Relaxed crystal structures

RuCuZn2 (I4/mmm), relaxed in r2SCAN:
{"group": "I4/mmm", "cell": {"a": 4.073, "c": 12.428}, "sites": [["Ru", "4e", 0, 0, 0.1254], ["Cu", "4e", 0, 0, 0.3704], ["Zn", "4c", 0, 0.5, 0], ["Zn", "4d", 0, 0.5, 0.25]]}

RuCuZn2 (Cmcm), relaxed in r2SCAN:
{"group": "Cmcm", "cell": {"a": 5.577, "b": 8.715, "c": 4.238}, "sites": [["Ru", "4c", 0, 0.3572, 0.25], ["Cu", "4c", 0, 0.8427, 0.25], ["Zn", "8g", 0.241, 0.1024, 0.25]]}

OsCu2Zn3 (Cmmm), relaxed in r2SCAN:
{"group": "Cmmm", "cell": {"a": 11.666, "b": 3.828, "c": 3.45}, "sites": [["Os", "2a", 0, 0, 0], ["Cu", "4g", 0.3282, 0, 0], ["Zn", "2c", 0.5, 0, 0.5], ["Zn", "4h", 0.1673, 0, 0.5]]}

IrCuZn3 (Cmmm), relaxed in r2SCAN:
{"group": "Cmmm", "cell": {"a": 18.784, "b": 3.799, "c": 3.69}, "sites": [["Ir", "4g", 0.4012, 0, 0], ["Cu", "4g", 0.2035, 0, 0], ["Zn", "2a", 0, 0, 0], ["Zn", "2c", 0.5, 0, 0.5], ["Zn", "4h", 0.1057, 0, 0.5], ["Zn", "4h", 0.2996, 0, 0.5]]}

Pd2CuHg (P4/mmm), relaxed in r2SCAN:
{"group": "P4/mmm", "cell": {"a": 3.041, "c": 6.623}, "sites": [["Cu", "1a", 0, 0, 0], ["Hg", "1b", 0, 0, 0.5], ["Pd", "2h", 0.5, 0.5, 0.2201]]}

Pd2PtCuHg2 (P4mm), relaxed in r2SCAN:
{"group": "P4mm", "cell": {"a": 3.022, "c": 10.554}, "sites": [["Cu", "1a", 0, 0, 0], ["Pt", "1b", 0.5, 0.5, 0.1387], ["Hg", "1a", 0, 0, 0.3218], ["Pd", "1b", 0.5, 0.5, 0.5017], ["Hg", "1a", 0, 0, 0.6814], ["Pd", "1b", 0.5, 0.5, 0.8582]]}

Pt2CuHg2 (I4/mmm), relaxed in r2SCAN:
{"group": "I4/mmm", "cell": {"a": 2.96, "c": 19.418}, "sites": [["Cu", "2a", 0, 0, 0], ["Pt", "4e", 0, 0, 0.4203], ["Hg", "4e", 0, 0, 0.1824]]}

NiRuCuZn3 (Amm2), relaxed in r2SCAN:
{"group": "Amm2", "cell": {"a": 3.226, "b": 3.948, "c": 11.776}, "sites": [["Ru", "2a", 0, 0, 0], ["Ni", "2a", 0, 0, 0.3248], ["Cu", "2a", 0, 0, 0.6658], ["Zn", "2b", 0.5, 0, 0.1679], ["Zn", "2b", 0.5, 0, 0.4925], ["Zn", "2b", 0.5, 0, 0.8308]]}

Pd2PtCuHg2 (P4mm), relaxed in r2SCAN:
{"group": "P4mm", "cell": {"a": 3.027, "c": 21.064}, "sites": [["Cu", "1a", 0, 0, 0], ["Pt", "1b", 0.5, 0.5, 0.0689], ["Cu", "1a", 0, 0, 0.1391], ["Pt", "1b", 0.5, 0.5, 0.2094], ["Hg", "1a", 0, 0, 0.3003], ["Pd", "1b", 0.5, 0.5, 0.3904], ["Hg", "1a", 0, 0, 0.4802], ["Pd", "1b", 0.5, 0.5, 0.5705], ["Hg", "1a", 0, 0, 0.6609], ["Pd", "1b", 0.5, 0.5, 0.751], ["Hg", "1a", 0, 0, 0.8413], ["Pd", "1b", 0.5, 0.5, 0.9294]]}

Pd2PtCuHg2 (P3m1), relaxed in r2SCAN:
{"group": "P3m1", "cell": {"a": 4.49, "c": 5.575}, "sites": [["Cu", "1a", 0, 0, 0], ["Pt", "1c", "2/3", "1/3", 0.1487], ["Hg", "1b", "1/3", "2/3", 0.3252], ["Pd", "1a", 0, 0, 0.4944], ["Hg", "1c", "2/3", "1/3", 0.665], ["Pd", "1b", "1/3", "2/3", 0.8408]]}
